Relaxed structures: AlAs0.625Sb0.375/GaAs0.4375Sb0.5625 on GaAs0.4375Sb0.5625(001)

Each layer is strained to the substrate's lattice, and an alloy is one quasirandom cell.

Bulk AlAs0.625Sb0.375, strained in its (001) plane (AlAs0.625Sb0.375), relaxed in r2SCAN+rVV10:
{"group": "Pm", "cell": {"a": 8.357, "b": 8.357, "c": 11.58, "beta": 90.0}, "sites": [["Al", "1a", 0.0019, 0, 0.5572], ["Al", "1a", 0.0124, 0, 0.0723], ["Al", "1a", 0.4861, 0, 0.0685], ["Al", "1a", 0.5, 0, 0.5428], ["Al", "1b", 0.0008, 0.5, 0.0821], ["Al", "1b", 0.0136, 0.5, 0.5661], ["Al", "1b", 0.4841, 0.5, 0.5521], ["Al", "1b", 0.4992, 0.5, 0.0779], ["Al", "2c", 0.2376, 0.2358, 0.815], ["Al", "2c", 0.2477, 0.2487, 0.3144], ["Al", "2c", 0.7515, 0.2365, 0.3061], ["Al", "2c", 0.7642, 0.2495, 0.8046], ["As", "1a", 0.2453, 0, 0.9432], ["As", "1a", 0.2462, 0, 0.4323], ["As", "1a", 0.755, 0, 0.4328], ["As", "1b", 0.2439, 0.5, 0.4311], ["As", "2c", 0.0037, 0.2455, 0.193], ["As", "2c", 0.0059, 0.2458, 0.6815], ["As", "2c", 0.4957, 0.2456, 0.1928], ["Sb", "1a", 0.753, 0, 0.9425], ["Sb", "1b", 0.2463, 0.5, 0.9419], ["Sb", "1b", 0.7534, 0.5, 0.4331], ["Sb", "1b", 0.7539, 0.5, 0.9425], ["Sb", "2c", 0.4962, 0.2456, 0.6835]]}

A superlattice of the two layers (24 Al, 26 As, 24 Ga and 22 Sb atoms), relaxed in r2SCAN:
96
Lattice="8.3566 0 0 0 8.3566 0 0 0 35.0902" pbc="T T T"
Al 8.355 0.103 0.783
Al 0.021 4.067 0.781
Al 4.184 0.006 0.895
Al 4.16 4.173 0.89
As 2.054 0.03 2.186
As 6.306 0.031 2.188
As 2.053 4.146 2.234
As 6.305 4.146 2.196
Al 1.982 6.29 3.524
Al 6.38 6.284 3.513
Al 2.079 2.062 3.615
Al 6.281 2.07 3.605
As 4.183 2.034 4.966
As 8.356 2.054 4.979
As -0.001 6.312 4.984
Sb 4.183 6.298 4.994
Al 0.002 4.179 6.261
Al 0 0.016 6.431
Al 4.181 4.042 6.369
Al 4.183 0.114 6.534
As 2.056 0.05 7.871
As 6.305 0.05 7.872
Sb 2.054 4.147 7.892
Sb 6.307 4.147 7.894
Al 2.088 6.388 9.299
Al 6.273 6.389 9.297
Al 1.972 1.985 9.421
Al 6.39 1.984 9.42
As 0.001 2.043 10.909
Sb 4.183 2.053 10.889
Sb 0 6.295 10.895
Sb 4.182 6.305 10.896
Al 0.004 0.099 12.413
Al 8.353 4.062 12.351
Al 4.18 0.007 12.523
Al 4.186 4.171 12.456
As 2.056 0.03 13.818
As 6.306 0.03 13.815
As 2.056 4.143 13.767
As 6.305 4.144 13.799
Al 1.984 6.256 15.102
Al 6.384 6.276 15.121
Al 2.081 2.096 15.197
Al 6.278 2.076 15.216
As 0.011 2.082 16.562
As 4.169 2.068 16.557
As 0.015 6.283 16.567
Sb 4.175 6.269 16.584
Ga 8.355 4.177 17.906
Ga 0.068 0.014 17.975
Ga 4.189 4.052 18.005
Ga 4.097 0.107 18.072
As 2.052 0.048 19.469
Sb 6.293 0.036 19.54
Sb 6.304 4.138 19.54
Sb 2.061 4.151 19.489
Ga 2.085 6.378 20.881
Ga 1.988 2.001 21.002
Ga 6.263 6.267 21.053
Ga 6.389 2.084 21.168
Sb 4.131 2.072 22.547
Sb 0.058 6.28 22.532
Sb 4.112 6.288 22.542
As 0.071 2.066 22.554
Ga 0.095 0.094 24.027
Ga 0.111 4.073 24.002
Ga 4.067 0.003 24.134
Ga 4.046 4.177 24.102
As 2.047 0.026 25.535
Sb 6.292 0.027 25.528
As 2.045 4.149 25.534
Sb 6.288 4.15 25.522
Ga 1.993 6.267 26.873
Ga 2.074 2.086 26.956
Ga 6.383 6.279 27.045
Ga 6.265 2.075 27.129
As 0.043 2.078 28.411
As 4.121 2.062 28.41
As 0.062 6.288 28.415
Sb 4.137 6.275 28.424
Ga 0.032 4.178 29.74
Ga 0.097 0.014 29.828
Ga 4.149 4.052 29.84
Ga 4.061 0.106 29.923
Sb 6.289 0.036 31.341
Sb 6.301 4.14 31.324
As 2.048 0.047 31.369
Sb 2.057 4.153 31.374
Ga 6.264 6.263 32.844
Ga 2.083 6.373 32.781
Ga 1.982 2.007 32.895
Ga 6.384 2.091 32.958
As 0.019 2.074 34.408
Sb 4.168 2.08 34.389
Sb 0.013 6.274 34.384
Sb 4.158 6.279 34.389
